Relaxed structures from a DFT study of InSb (F-43m); in tension along [111]

They can include metastable forms, forms that only their symmetry keeps from distorting, and reference structures, such as a clean host or a free molecule. Many lattices were held, and may come from another functional.

The crystal (InSb), relaxed in r2SCAN with its tensile strain held at 1% and its other strains free:
{"group": "R3m", "cell": {"a": 4.627, "c": 11.473}, "sites": [["In", "3a", 0, 0, 0.9994], ["Sb", "3a", 0, 0, 0.7506]]}

The crystal (InSb), relaxed in r2SCAN with its tensile strain held at 2.5% and its other strains free:
{"group": "R3m", "cell": {"a": 4.613, "c": 11.643}, "sites": [["In", "3a", 0, 0, 0.0015], ["Sb", "3a", 0, 0, 0.2485]]}

The crystal (InSb), relaxed in r2SCAN with its tensile strain held at 5% and its other strains free:
{"group": "R3m", "cell": {"a": 4.591, "c": 11.927}, "sites": [["In", "3a", 0, 0, 0.0026], ["Sb", "3a", 0, 0, 0.2474]]}

The crystal (InSb), relaxed in r2SCAN with its tensile strain held at 7.5% and its other strains free:
{"group": "R3m", "cell": {"a": 4.575, "c": 12.211}, "sites": [["In", "3a", 0, 0, 0.0034], ["Sb", "3a", 0, 0, 0.2466]]}

The crystal (InSb), relaxed in r2SCAN with its tensile strain held at 10% and its other strains free:
{"group": "R3m", "cell": {"a": 4.56, "c": 12.495}, "sites": [["In", "3a", 0, 0, 0.0039], ["Sb", "3a", 0, 0, 0.2461]]}

The crystal (InSb), relaxed in r2SCAN with its tensile strain held at 12.5% and its other strains free:
{"group": "R3m", "cell": {"a": 4.549, "c": 12.779}, "sites": [["In", "3a", 0, 0, 0.996], ["Sb", "3a", 0, 0, 0.754]]}

The crystal (InSb), relaxed in r2SCAN with its tensile strain held at 15% and its other strains free:
{"group": "R3m", "cell": {"a": 4.543, "c": 13.063}, "sites": [["In", "3a", 0, 0, 0.9966], ["Sb", "3a", 0, 0, 0.7534]]}

The crystal (InSb), relaxed in r2SCAN with its tensile strain held at 20% and its other strains free:
{"group": "R3m", "cell": {"a": 4.551, "c": 13.631}, "sites": [["In", "3a", 0, 0, 0.9997], ["Sb", "3a", 0, 0, 0.2503]]}

The crystal (InSb), relaxed in r2SCAN with its tensile strain held at 18.75% and its other strains free:
{"group": "R3m", "cell": {"a": 4.546, "c": 13.489}, "sites": [["In", "3a", 0, 0, 0.001], ["Sb", "3a", 0, 0, 0.249]]}

The crystal (InSb), relaxed in r2SCAN with its tensile strain held at 17.5% and its other strains free:
{"group": "R3m", "cell": {"a": 4.544, "c": 13.347}, "sites": [["In", "3a", 0, 0, 0.998], ["Sb", "3a", 0, 0, 0.752]]}

The crystal (InSb), relaxed in PBEsol with its tensile strain held at 1% and its other strains free:
{"group": "R3m", "cell": {"a": 4.598, "c": 11.402}, "sites": [["In", "3a", 0, 0, 0.0007], ["Sb", "3a", 0, 0, 0.2493]]}

The crystal (InSb), relaxed in PBEsol with its tensile strain held at 2.5% and its other strains free:
{"group": "R3m", "cell": {"a": 4.583, "c": 11.571}, "sites": [["In", "3a", 0, 0, 0.9984], ["Sb", "3a", 0, 0, 0.7516]]}

The crystal (InSb), relaxed in PBEsol with its tensile strain held at 5% and its other strains free:
{"group": "R3m", "cell": {"a": 4.561, "c": 11.853}, "sites": [["In", "3a", 0, 0, 0.9972], ["Sb", "3a", 0, 0, 0.7528]]}

The crystal (InSb), relaxed in PBEsol with its tensile strain held at 7.5% and its other strains free:
{"group": "R3m", "cell": {"a": 4.543, "c": 12.136}, "sites": [["In", "3a", 0, 0, 0.0037], ["Sb", "3a", 0, 0, 0.2463]]}

The crystal (InSb), relaxed in PBEsol with its tensile strain held at 10% and its other strains free:
{"group": "R3m", "cell": {"a": 4.523, "c": 12.418}, "sites": [["In", "3a", 0, 0, 0.0045], ["Sb", "3a", 0, 0, 0.2455]]}

The crystal (InSb), relaxed in PBEsol with its tensile strain held at 12.5% and its other strains free:
{"group": "R3m", "cell": {"a": 4.51, "c": 12.7}, "sites": [["In", "3a", 0, 0, 0.9952], ["Sb", "3a", 0, 0, 0.7548]]}

The crystal (InSb), relaxed in PBEsol with its tensile strain held at 15% and its other strains free:
{"group": "R3m", "cell": {"a": 4.496, "c": 12.982}, "sites": [["In", "3a", 0, 0, 0.9949], ["Sb", "3a", 0, 0, 0.7551]]}

The crystal (InSb), relaxed in PBEsol with its tensile strain held at 17.5% and its other strains free:
{"group": "R3m", "cell": {"a": 4.49, "c": 13.264}, "sites": [["In", "3a", 0, 0, 0.9957], ["Sb", "3a", 0, 0, 0.7543]]}

The crystal (InSb), relaxed in PBEsol with its tensile strain held at 20% and its other strains free:
{"group": "R3m", "cell": {"a": 4.487, "c": 13.547}, "sites": [["In", "3a", 0, 0, 0.9969], ["Sb", "3a", 0, 0, 0.7531]]}

The crystal (InSb), relaxed in PBEsol with its tensile strain held at 22.5% and its other strains free:
{"group": "R3m", "cell": {"a": 4.517, "c": 13.829}, "sites": [["In", "3a", 0, 0, 0.9989], ["Sb", "3a", 0, 0, 0.2511]]}

The crystal (InSb), relaxed in PBEsol with its tensile strain held at 18.75% and its other strains free:
{"group": "R3m", "cell": {"a": 4.489, "c": 13.406}, "sites": [["In", "3a", 0, 0, 0.0037], ["Sb", "3a", 0, 0, 0.2463]]}

The crystal (InSb), relaxed in RPBE with its tensile strain held at 1% and its other strains free:
{"group": "R3m", "cell": {"a": 4.739, "c": 11.749}, "sites": [["In", "3a", 0, 0, 0.9994], ["Sb", "3a", 0, 0, 0.7506]]}

The crystal (InSb), relaxed in RPBE with its tensile strain held at 2.5% and its other strains free:
{"group": "R3m", "cell": {"a": 4.727, "c": 11.924}, "sites": [["In", "3a", 0, 0, 0.9987], ["Sb", "3a", 0, 0, 0.7513]]}

The crystal (InSb), relaxed in RPBE with its tensile strain held at 5% and its other strains free:
{"group": "R3m", "cell": {"a": 4.709, "c": 12.215}, "sites": [["In", "3a", 0, 0, 0.0022], ["Sb", "3a", 0, 0, 0.2478]]}

The crystal (InSb), relaxed in RPBE with its tensile strain held at 7.5% and its other strains free:
{"group": "R3m", "cell": {"a": 4.693, "c": 12.505}, "sites": [["In", "3a", 0, 0, 0.9971], ["Sb", "3a", 0, 0, 0.7529]]}

The crystal (InSb), relaxed in RPBE with its tensile strain held at 10% and its other strains free:
{"group": "R3m", "cell": {"a": 4.682, "c": 12.796}, "sites": [["In", "3a", 0, 0, 0.9968], ["Sb", "3a", 0, 0, 0.7532]]}

The crystal (InSb), relaxed in RPBE with its tensile strain held at 12.5% and its other strains free:
{"group": "R3m", "cell": {"a": 4.671, "c": 13.087}, "sites": [["In", "3a", 0, 0, 0.9972], ["Sb", "3a", 0, 0, 0.7528]]}

The crystal (InSb), relaxed in RPBE with its tensile strain held at 17.5% and its other strains free:
{"group": "R3m", "cell": {"a": 4.675, "c": 13.669}, "sites": [["In", "3a", 0, 0, 0.9998], ["Sb", "3a", 0, 0, 0.2502]]}

The crystal (InSb), relaxed in RPBE with its tensile strain held at 16.25% and its other strains free:
{"group": "R3m", "cell": {"a": 4.673, "c": 13.523}, "sites": [["In", "3a", 0, 0, 0.9992], ["Sb", "3a", 0, 0, 0.7508]]}

The crystal (InSb), relaxed in RPBE with its tensile strain held at 15% and its other strains free:
{"group": "R3m", "cell": {"a": 4.671, "c": 13.378}, "sites": [["In", "3a", 0, 0, 0.0017], ["Sb", "3a", 0, 0, 0.2483]]}
